Relaxed structures: Pnma SnS(100) on P42/nmc Zn3P2(101)

6 cells of SnS(100) on 1 of Zn3P2(101), with [010] along [010]; the film is strained by +4.3% and +0.9% in the plane and −1.9% along its normal. The learned potential PET-MAD placed the film on the substrate, for up to three pairs of terminations. DFT then relaxed up to 6 Å on each side of the interface, with the rest of the substrate held and the rest of the film rigid, and the same atoms of each slab alone.

The interface (64 P, 48 S, 48 Sn and 96 Zn atoms), relaxed in r2SCAN+rVV10:
256
Lattice="7.9961 0 0 0 13.848 0 0 0 60.48" pbc="T T F"
Zn 3.99 2.341 7.308
Zn 2.095 5.818 7.433
Zn 5.899 5.82 7.446
Zn 7.989 0.063 7.507
Zn 7.99 9.309 7.456
P 7.994 4.665 7.612
Zn 3.993 9.12 7.64
P 3.995 4.592 7.652
P 1.929 8.082 7.81
P 6.055 8.087 7.815
P 3.996 11.482 7.799
P 2.009 1.184 7.88
P 5.972 1.184 7.879
P 7.995 11.6 7.857
Zn 3.988 13.731 8.421
Zn 1.484 3.262 8.877
Zn 6.51 3.259 8.874
Zn 2.007 11.125 8.875
Zn 5.986 11.123 8.874
Zn 0.009 6.584 8.988
Zn 4.001 4.733 10.057
Zn 5.741 8.148 10.225
Zn 2.256 8.154 10.219
Zn 1.996 0.828 10.31
Zn 5.997 0.828 10.307
Zn 7.988 11.659 10.6
Zn 3.994 11.535 10.737
P 2.037 3.471 11.136
P 5.958 3.473 11.136
P 3.991 6.839 11.12
P 1.956 10.328 11.148
P 6.027 10.327 11.148
P 7.994 0.072 11.158
P 7.992 6.903 11.224
P 3.997 13.847 11.174
Zn 3.998 2.542 12.114
Zn 0 2.626 12.057
Zn 1.738 5.599 12.082
Zn 6.259 5.599 12.082
Zn 0 9.017 12.082
Zn 0 13.609 13.444
Zn 3.998 7.135 13.476
Zn 2.261 10.553 13.475
Zn 5.736 10.553 13.475
Zn 3.998 13.526 13.501
P 0 2.337 14.389
P 3.998 2.263 14.441
P 2.03 5.786 14.436
P 5.967 5.786 14.436
P 0 9.273 14.38
P 3.998 9.261 14.389
P 1.969 12.71 14.436
P 6.028 12.71 14.436
Zn 0 4.632 14.894
Zn 3.998 4.551 14.954
Zn 1.973 1.351 15.087
Zn 6.023 1.351 15.087
Zn 1.739 7.99 15.288
Zn 6.257 7.99 15.288
Zn 0 11.355 15.388
Zn 3.998 9.414 16.698
Zn 2.259 12.779 16.798
Zn 5.737 12.779 16.798
Zn 2.025 5.57 16.999
Zn 5.971 5.57 16.999
Zn 0 2.37 17.132
Zn 3.998 2.289 17.192
P 0 4.658 17.645
P 1.969 1.135 17.65
P 6.028 1.135 17.65
P 3.998 4.583 17.697
P 2.03 8.059 17.65
P 5.967 8.059 17.65
P 0 11.508 17.697
P 3.998 11.496 17.706
Zn 0 7.243 18.585
Zn 3.998 7.16 18.642
Zn 1.738 10.216 18.611
Zn 6.259 10.216 18.611
Zn 0 13.634 18.61
Zn 2.261 1.322 20.004
Zn 5.736 1.322 20.004
Zn 3.998 4.295 20.029
Zn 0 4.378 19.972
Zn 3.998 11.752 20.004
P 0 0.042 20.909
P 3.998 0.03 20.917
P 0 6.955 20.917
P 1.969 3.479 20.964
P 6.028 3.479 20.964
P 3.998 6.88 20.97
P 2.03 10.403 20.964
P 5.967 10.403 20.964
Zn 0 9.249 21.422
Zn 3.998 9.168 21.482
Zn 1.973 5.968 21.615
Zn 6.023 5.968 21.615
Zn 1.739 12.607 21.817
Zn 6.257 12.607 21.817
Zn 0 2.124 21.917
Zn 3.998 0.183 23.226
Zn 2.259 3.548 23.326
Zn 5.737 3.548 23.326
Zn 2.025 10.187 23.528
Zn 5.971 10.187 23.528
Zn 3.998 6.906 23.72
Zn 0 6.987 23.661
P 0 2.276 24.226
P 3.998 2.265 24.234
P 1.969 5.752 24.179
P 6.028 5.752 24.179
P 3.998 9.2 24.226
P 0 9.275 24.173
P 2.03 12.676 24.179
P 5.967 12.676 24.179
Zn 1.738 0.985 25.139
Zn 6.259 0.985 25.139
Zn 0 4.403 25.139
Zn 0 11.86 25.114
Zn 3.998 11.777 25.17
Zn 3.998 2.521 26.533
Zn 2.261 5.939 26.532
Zn 5.736 5.939 26.532
Zn 0 8.995 26.501
Zn 3.998 8.912 26.558
P 3.999 4.628 27.445
P 0.003 11.544 27.408
P 2.026 1.171 27.473
P 5.974 1.172 27.473
P 0.002 4.65 27.47
P 1.968 8.065 27.47
P 6.029 8.064 27.47
P 4.001 11.456 27.458
Zn 4.001 13.722 27.94
Zn 0.002 13.809 27.931
Zn 1.738 3.346 28.349
Zn 6.261 3.348 28.347
Zn 1.975 10.946 28.409
Zn 6.028 10.947 28.408
Zn 0.001 6.766 28.462
Zn 4 4.862 29.718
Zn 2.506 8.289 29.716
Zn 5.495 8.29 29.718
Zn 2.053 0.508 29.798
Zn 5.953 0.511 29.799
P 2.052 3.38 30.72
P 5.956 3.38 30.72
P 2.006 10.408 30.727
P 6 10.409 30.726
P 0.005 0.123 30.802
P 0.003 6.853 30.85
P 4.003 13.781 30.884
P 4.001 6.909 31.006
Zn 0.004 9.105 31.133
Zn 0.006 11.686 31.074
Zn 1.936 5.668 31.22
Zn 6.067 5.668 31.219
Zn 4.005 2.269 31.495
Zn 0.006 2.455 31.487
Zn 4.004 11.446 31.477
Sn 2 13.565 33.631
Sn 6.027 13.564 33.631
Sn 2.031 4.61 33.903
Sn 6 4.611 33.903
Sn 2.043 8.813 33.923
Sn 5.998 8.813 33.925
S 0.017 2.847 34.013
S 4.015 2.818 34.033
S 0.015 11.783 34.017
S 4.013 11.788 34.018
S 0.021 7.135 34.41
S 4.02 7.122 34.453
S 2.015 0.321 36.247
S 6.016 0.321 36.246
S 2.014 9.577 36.432
S 6.019 9.577 36.433
S 2.019 4.877 36.506
S 6.017 4.877 36.506
Sn 0.017 2.004 36.627
Sn 4.015 2.005 36.628
Sn 0.018 11.31 36.629
Sn 4.015 11.271 36.67
Sn 0.021 6.585 36.932
Sn 4.018 6.577 36.968
Sn 2.02 3.316 39.342
Sn 6.018 3.316 39.342
Sn 2.02 7.932 39.342
Sn 6.018 7.932 39.342
Sn 2.02 12.548 39.342
Sn 6.018 12.548 39.342
S 0.018 0.396 39.698
S 4.016 0.396 39.698
S 0.018 5.011 39.698
S 4.016 5.011 39.698
S 0.018 9.628 39.698
S 4.016 9.628 39.698
S 2.015 2.701 41.915
S 6.014 2.701 41.915
S 2.015 7.317 41.915
S 6.014 7.317 41.915
S 2.015 11.933 41.915
S 6.014 11.933 41.915
Sn 0.017 1.004 42.271
Sn 4.015 1.004 42.271
Sn 0.017 5.62 42.271
Sn 4.015 5.62 42.271
Sn 0.017 10.236 42.271
Sn 4.015 10.236 42.271
Sn 2.013 4.352 44.82
Sn 6.011 4.352 44.82
Sn 2.013 8.968 44.82
Sn 6.011 8.968 44.82
Sn 2.013 13.584 44.82
Sn 6.011 13.584 44.82
S 0.017 2.658 45.184
S 4.015 2.658 45.184
S 0.017 7.274 45.184
S 4.015 7.274 45.184
S 0.017 11.89 45.184
S 4.015 11.89 45.184
S 2.017 0.349 47.392
S 6.015 0.349 47.392
S 2.017 4.965 47.392
S 6.015 4.965 47.392
S 2.017 9.581 47.392
S 6.015 9.581 47.392
Sn 0.018 2.043 47.755
Sn 4.016 2.043 47.755
Sn 0.018 6.659 47.755
Sn 4.016 6.659 47.755
Sn 0.018 11.275 47.755
Sn 4.016 11.275 47.755
Sn 2.013 3.285 50.346
Sn 6.011 3.285 50.346
Sn 2.013 7.901 50.346
Sn 6.011 7.901 50.346
Sn 2.013 12.517 50.346
Sn 6.011 12.517 50.346
S 0.012 0.381 50.695
S 4.01 0.381 50.695
S 0.012 4.997 50.695
S 4.01 4.997 50.695
S 0.012 9.613 50.695
S 4.01 9.613 50.695
S 2.013 2.677 52.881
S 6.011 2.677 52.881
S 2.013 7.293 52.881
S 6.011 7.293 52.881
S 2.013 11.909 52.881
S 6.011 11.909 52.881
Sn 0.013 0.959 53.233
Sn 4.011 0.959 53.233
Sn 0.013 5.575 53.233
Sn 4.011 5.575 53.233
Sn 0.013 10.191 53.233
Sn 4.011 10.191 53.233

The strained slab of Pnma SnS(100) alone (48 S and 48 Sn atoms), relaxed in r2SCAN+rVV10:
96
Lattice="7.9961 0 0 0 13.848 0 0 0 33.6" pbc="T T F"
Sn 2.027 4.334 7.126
Sn 6.025 4.335 7.125
Sn 6.025 8.95 7.127
Sn 2.027 8.952 7.125
Sn 2.026 13.566 7.126
Sn 6.025 13.568 7.123
S 0.028 2.623 7.471
S 4.026 2.623 7.471
S 0.029 7.239 7.473
S 4.025 7.239 7.472
S 0.026 11.855 7.472
S 4.027 11.855 7.472
S 2.027 0.303 9.655
S 6.025 0.303 9.653
S 2.028 4.92 9.654
S 6.025 4.919 9.655
S 2.028 9.535 9.654
S 6.025 9.536 9.655
Sn 0.029 2.018 10.011
Sn 4.026 2.019 10.011
Sn 0.028 6.635 10.012
Sn 4.027 6.635 10.012
Sn 0.029 11.251 10.012
Sn 4.026 11.251 10.012
Sn 2.031 3.267 12.6
Sn 6.029 3.267 12.6
Sn 2.031 7.883 12.6
Sn 6.029 7.883 12.6
Sn 2.031 12.499 12.6
Sn 6.029 12.499 12.6
S 0.029 0.347 12.956
S 4.027 0.347 12.956
S 0.029 4.963 12.956
S 4.027 4.963 12.956
S 0.029 9.579 12.956
S 4.027 9.579 12.956
S 2.027 2.652 15.173
S 6.025 2.652 15.173
S 2.027 7.268 15.173
S 6.025 7.268 15.173
S 2.027 11.884 15.173
S 6.025 11.884 15.173
Sn 0.028 0.956 15.529
Sn 4.026 0.956 15.529
Sn 0.028 5.572 15.529
Sn 4.026 5.572 15.529
Sn 0.028 10.188 15.529
Sn 4.026 10.188 15.529
Sn 2.024 4.304 18.078
Sn 6.022 4.304 18.078
Sn 2.024 8.92 18.078
Sn 6.022 8.92 18.078
Sn 2.024 13.536 18.078
Sn 6.022 13.536 18.078
S 0.028 2.609 18.442
S 4.026 2.609 18.442
S 0.028 7.225 18.442
S 4.026 7.225 18.442
S 0.028 11.841 18.442
S 4.026 11.841 18.442
S 2.028 0.301 20.649
S 6.026 0.301 20.649
S 2.028 4.917 20.649
S 6.026 4.917 20.649
S 2.028 9.533 20.649
S 6.026 9.533 20.649
Sn 0.029 1.995 21.013
Sn 4.027 1.995 21.013
Sn 0.029 6.611 21.013
Sn 4.027 6.611 21.013
Sn 0.029 11.227 21.013
Sn 4.027 11.227 21.013
Sn 2.024 3.237 23.603
Sn 6.022 3.237 23.603
Sn 2.024 7.853 23.603
Sn 6.022 7.853 23.603
Sn 2.024 12.469 23.603
Sn 6.022 12.469 23.603
S 0.023 0.332 23.952
S 4.021 0.332 23.952
S 0.023 4.948 23.952
S 4.021 4.948 23.952
S 0.023 9.564 23.952
S 4.021 9.564 23.952
S 2.024 2.629 26.139
S 6.023 2.629 26.139
S 2.024 7.245 26.139
S 6.023 7.245 26.139
S 2.024 11.861 26.139
S 6.023 11.861 26.139
Sn 0.024 0.911 26.491
Sn 4.022 0.911 26.491
Sn 0.024 5.527 26.491
Sn 4.022 5.527 26.491
Sn 0.024 10.143 26.491
Sn 4.022 10.143 26.491

The interface (64 P, 48 S, 48 Sn and 96 Zn atoms), relaxed in r2SCAN+rVV10:
256
Lattice="7.9961 0 0 0 13.848 0 0 0 60.48" pbc="T T F"
Zn 3.99 0.078 7.195
Zn 2.076 3.5 7.41
Zn 5.915 3.505 7.422
Zn 7.989 7.026 7.539
P 3.995 2.299 7.621
P 7.993 2.301 7.595
Zn 3.992 6.855 7.611
Zn 2.036 10.293 7.563
Zn 5.957 10.292 7.56
P 1.933 5.781 7.739
P 6.049 5.785 7.743
P 2.079 12.667 7.675
P 5.908 12.666 7.663
P 3.997 9.169 7.775
P 7.995 9.306 7.752
Zn 7.989 12.013 8.733
Zn 1.447 0.809 8.827
Zn 6.541 0.803 8.823
Zn 0.007 4.313 8.87
Zn 3.998 11.918 8.945
Zn 4 2.48 9.991
Zn 2.255 5.923 10.104
Zn 5.741 5.92 10.109
Zn 3.998 8.908 10.122
Zn 7.994 9.009 10.086
P 3.993 4.599 11.021
P 0 11.59 11.045
P 2.04 1.19 11.075
P 5.956 1.19 11.075
P 7.993 4.655 11.108
P 1.964 8.093 11.105
P 6.028 8.093 11.106
P 3.998 11.498 11.2
Zn 0.001 0.025 11.619
Zn 3.998 13.799 11.64
Zn 1.973 10.582 11.741
Zn 6.023 10.582 11.741
Zn 1.739 3.373 11.943
Zn 6.257 3.373 11.943
Zn 0 6.738 12.043
Zn 3.998 4.797 13.352
Zn 2.259 8.162 13.452
Zn 5.737 8.162 13.452
Zn 2.025 0.953 13.654
Zn 5.971 0.953 13.654
Zn 3.998 11.52 13.846
Zn 0 11.601 13.787
P 0 0.041 14.299
P 2.03 3.442 14.305
P 5.967 3.442 14.305
P 1.969 10.366 14.305
P 6.028 10.366 14.305
P 0 6.89 14.352
P 3.998 6.879 14.36
P 3.998 13.814 14.352
Zn 0 2.626 15.24
Zn 3.998 2.542 15.297
Zn 1.738 5.599 15.265
Zn 6.259 5.599 15.265
Zn 0 9.017 15.265
Zn 0 13.609 16.627
Zn 3.998 7.135 16.659
Zn 2.261 10.553 16.658
Zn 5.736 10.553 16.658
Zn 3.998 13.526 16.684
P 0 2.337 17.572
P 3.998 2.263 17.624
P 2.03 5.786 17.619
P 5.967 5.786 17.619
P 0 9.273 17.563
P 3.998 9.261 17.572
P 1.969 12.71 17.619
P 6.028 12.71 17.619
Zn 0 4.632 18.077
Zn 3.998 4.551 18.136
Zn 1.973 1.351 18.27
Zn 6.023 1.351 18.27
Zn 1.739 7.99 18.471
Zn 6.257 7.99 18.471
Zn 0 11.355 18.571
Zn 3.998 9.414 19.881
Zn 2.259 12.779 19.981
Zn 5.737 12.779 19.981
Zn 2.025 5.57 20.182
Zn 5.971 5.57 20.182
Zn 0 2.37 20.315
Zn 3.998 2.289 20.375
P 1.969 1.135 20.833
P 6.028 1.135 20.833
P 0 4.658 20.828
P 2.03 8.059 20.833
P 5.967 8.059 20.833
P 3.998 4.583 20.88
P 0 11.508 20.88
P 3.998 11.496 20.888
Zn 0 7.243 21.768
Zn 3.998 7.16 21.825
Zn 1.738 10.216 21.793
Zn 6.259 10.216 21.793
Zn 0 13.634 21.793
Zn 2.261 1.322 23.187
Zn 5.736 1.322 23.187
Zn 3.998 4.295 23.212
Zn 0 4.378 23.155
Zn 3.998 11.752 23.187
P 0 0.042 24.092
P 3.998 0.03 24.1
P 1.969 3.479 24.147
P 6.028 3.479 24.147
P 0 6.955 24.1
P 2.03 10.403 24.147
P 5.967 10.403 24.147
P 3.998 6.88 24.152
Zn 0 9.249 24.605
Zn 3.998 9.168 24.665
Zn 1.973 5.968 24.798
Zn 6.023 5.968 24.798
Zn 1.739 12.607 24.999
Zn 6.257 12.607 24.999
Zn 0 2.124 25.1
Zn 3.998 0.183 26.409
Zn 2.259 3.548 26.509
Zn 5.737 3.548 26.509
Zn 3.993 6.924 26.813
Zn 7.986 6.994 26.834
Zn 2.039 10.258 26.754
Zn 5.945 10.258 26.755
P 7.99 9.312 27.266
P 3.995 2.274 27.379
P 7.99 2.291 27.402
P 1.962 5.752 27.37
P 6.016 5.752 27.375
P 3.991 9.208 27.428
P 2.022 12.715 27.367
P 5.97 12.715 27.366
Zn 1.748 1.049 28.383
Zn 6.231 1.053 28.383
Zn 7.995 4.401 28.367
Zn 3.995 11.85 28.399
Zn 7.993 11.968 28.382
Zn 7.989 8.746 29.488
Zn 3.982 2.648 29.639
Zn 2.449 6.022 29.66
Zn 5.568 5.996 29.683
Zn 3.996 8.649 29.7
P 2.04 1.209 30.727
P 5.93 1.209 30.726
P 7.976 4.581 30.682
P 3.992 11.518 30.73
P 7.99 11.645 30.722
P 3.979 4.652 30.849
P 1.923 8.088 30.771
P 6.063 8.09 30.769
Zn 1.956 10.47 30.855
Zn 6.028 10.471 30.859
Zn 7.983 0.12 31.005
Zn 3.986 13.814 31.032
Zn 1.898 3.473 31.419
Zn 6.059 3.472 31.42
Zn 7.992 6.755 31.355
Sn 3.937 6.799 33.711
Sn 3.955 1.585 33.816
Sn 7.953 1.56 33.83
S 1.937 3.374 33.97
S 5.974 3.374 33.969
Sn 7.941 6.915 34.036
Sn 3.946 11.061 33.974
Sn 7.944 11.063 33.969
S 1.954 12.813 34.259
S 5.938 12.814 34.258
S 1.953 8.472 34.441
S 5.927 8.465 34.435
S 3.944 5.843 36.197
S 7.943 5.87 36.336
S 3.946 1.301 36.417
S 7.944 1.279 36.418
Sn 1.98 4.136 36.546
Sn 5.913 4.137 36.545
S 3.944 10.642 36.636
S 7.939 10.636 36.626
Sn 1.951 13.416 36.809
Sn 5.94 13.416 36.809
Sn 1.951 8.954 37.02
Sn 5.933 8.952 37.016
Sn 3.946 2.939 39.399
Sn 7.944 2.939 39.399
Sn 3.946 7.555 39.399
Sn 7.944 7.555 39.399
Sn 3.946 12.171 39.399
Sn 7.944 12.171 39.399
S 1.944 1.243 39.754
S 5.941 1.243 39.754
S 1.944 5.859 39.754
S 5.941 5.859 39.754
S 1.944 10.475 39.754
S 5.941 10.475 39.754
S 3.941 3.554 41.972
S 7.939 3.554 41.972
S 3.941 8.17 41.972
S 7.939 8.17 41.972
S 3.941 12.786 41.972
S 7.939 12.786 41.972
Sn 1.943 0.634 42.327
Sn 5.941 0.634 42.327
Sn 1.943 5.25 42.327
Sn 5.941 5.25 42.327
Sn 1.943 9.866 42.327
Sn 5.941 9.866 42.327
Sn 3.939 1.902 44.877
Sn 7.937 1.902 44.877
Sn 3.939 6.518 44.877
Sn 7.937 6.518 44.877
Sn 3.939 11.134 44.877
Sn 7.937 11.134 44.877
S 1.942 3.597 45.24
S 5.941 3.597 45.24
S 1.942 8.213 45.24
S 5.941 8.213 45.24
S 1.942 12.829 45.24
S 5.941 12.829 45.24
S 3.943 1.29 47.448
S 7.941 1.29 47.448
S 3.943 5.905 47.448
S 7.941 5.905 47.448
S 3.943 10.521 47.448
S 7.941 10.521 47.448
Sn 1.944 4.211 47.811
Sn 5.942 4.211 47.811
Sn 1.944 8.827 47.811
Sn 5.942 8.827 47.811
Sn 1.944 13.443 47.811
Sn 5.942 13.443 47.811
Sn 3.939 2.969 50.402
Sn 7.937 2.969 50.402
Sn 3.939 7.585 50.402
Sn 7.937 7.585 50.402
Sn 3.939 12.201 50.402
Sn 7.937 12.201 50.402
S 1.938 1.258 50.751
S 5.936 1.258 50.751
S 1.938 5.874 50.751
S 5.936 5.874 50.751
S 1.938 10.49 50.751
S 5.936 10.49 50.751
S 3.939 3.577 52.937
S 7.937 3.577 52.937
S 3.939 8.193 52.937
S 7.937 8.193 52.937
S 3.939 12.809 52.937
S 7.937 12.809 52.937
Sn 1.939 0.679 53.289
Sn 5.937 0.679 53.289
Sn 1.939 5.295 53.289
Sn 5.937 5.295 53.289
Sn 1.939 9.911 53.289
Sn 5.937 9.911 53.289
